Relaxed point defects in SmPt4Al6 (P-6m2)

Each is one defect in a periodic cell, named by the atoms that it adds and removes. Nearby atoms may have rearranged, and its site needn't be the most stable one. Unless it was free, the lattice is the bulk crystal's, which may come from another functional.

One interstitial O atom (Al36OPt24Sm6), relaxed in r2SCAN with the lattice free:
67
Lattice="3.633 -6.2926 -8.1264 -7.2501 0.0089 -8.1261 3.6174 6.2832 -8.1261" pbc="T T T"
Sm 0.012 0.003 -20.321
Pt 0.002 -2.531 -18.251
Al -2.18 -1.257 -18.283
Al 2.178 -1.266 -18.277
Pt -2.207 1.251 -18.323
Pt 2.176 1.252 -18.268
Al -0.01 2.505 -18.278
Sm -0.016 -0.006 -16.253
Al -3.455 0.419 -16.256
Al 3.641 0.359 -16.282
Al -2.181 2.932 -16.258
Pt -0.024 4.177 -16.258
Al -1.483 -3.315 -16.234
Al 2.184 -1.268 -14.254
Pt 2.17 1.257 -14.312
Pt 5.063 1.252 -14.266
Pt -1.442 -5.03 -14.249
Al -3.621 -3.77 -14.24
Pt -0.002 -2.529 -14.23
Al -2.192 -1.268 -14.214
Al 5.075 -1.274 -14.233
Pt -2.213 1.25 -14.188
Al -0.019 2.517 -14.237
Pt -3.65 3.75 -14.193
Al -1.465 5.026 -14.238
Al 3.648 0.411 -12.293
Al 2.157 2.961 -12.288
Al -0.007 -5.851 -12.192
Al -1.435 -3.378 -12.198
Al 1.453 -3.36 -12.195
Pt -3.605 -2.126 -12.168
Pt 3.638 -2.098 -12.195
Sm -0.005 -0.018 -12.21
Al -2.192 2.936 -12.174
Al 5.067 2.912 -12.216
Pt -0.024 4.219 -12.222
Al -3.604 0.391 -12.102
Al -5.067 2.957 -12.097
Pt 2.163 1.245 -10.47
Pt 1.445 -5.035 -10.16
Pt 0.004 -2.529 -10.179
Al -5.077 -1.272 -10.153
Al 2.186 -1.296 -10.221
Al -0.027 2.54 -10.238
Pt 3.596 3.736 -10.202
Al 1.426 5.014 -10.176
Al 3.63 -3.772 -10.136
Al -2.16 -1.26 -10.127
Pt -5.074 1.255 -10.078
Pt -2.181 1.256 -10.146
Al -1.431 -3.319 -8.155
Al 1.441 -3.363 -8.146
Pt 3.572 -2.048 -8.127
Sm 0.128 0.071 -8.132
Al -3.587 0.415 -8.109
O 2.171 1.25 -8.132
Al -2.189 2.924 -8.118
Al 2.256 3.076 -8.134
Pt 0.015 4.113 -8.137
Sm 3.607 6.268 -8.137
Pt 0 -2.521 -6.118
Al -2.169 -1.246 -6.137
Pt -2.185 1.263 -6.085
Al 2.189 -1.298 -6.026
Al -0.027 2.536 -6.043
Pt 2.163 1.246 -5.794
Sm -0.015 0 -4.054
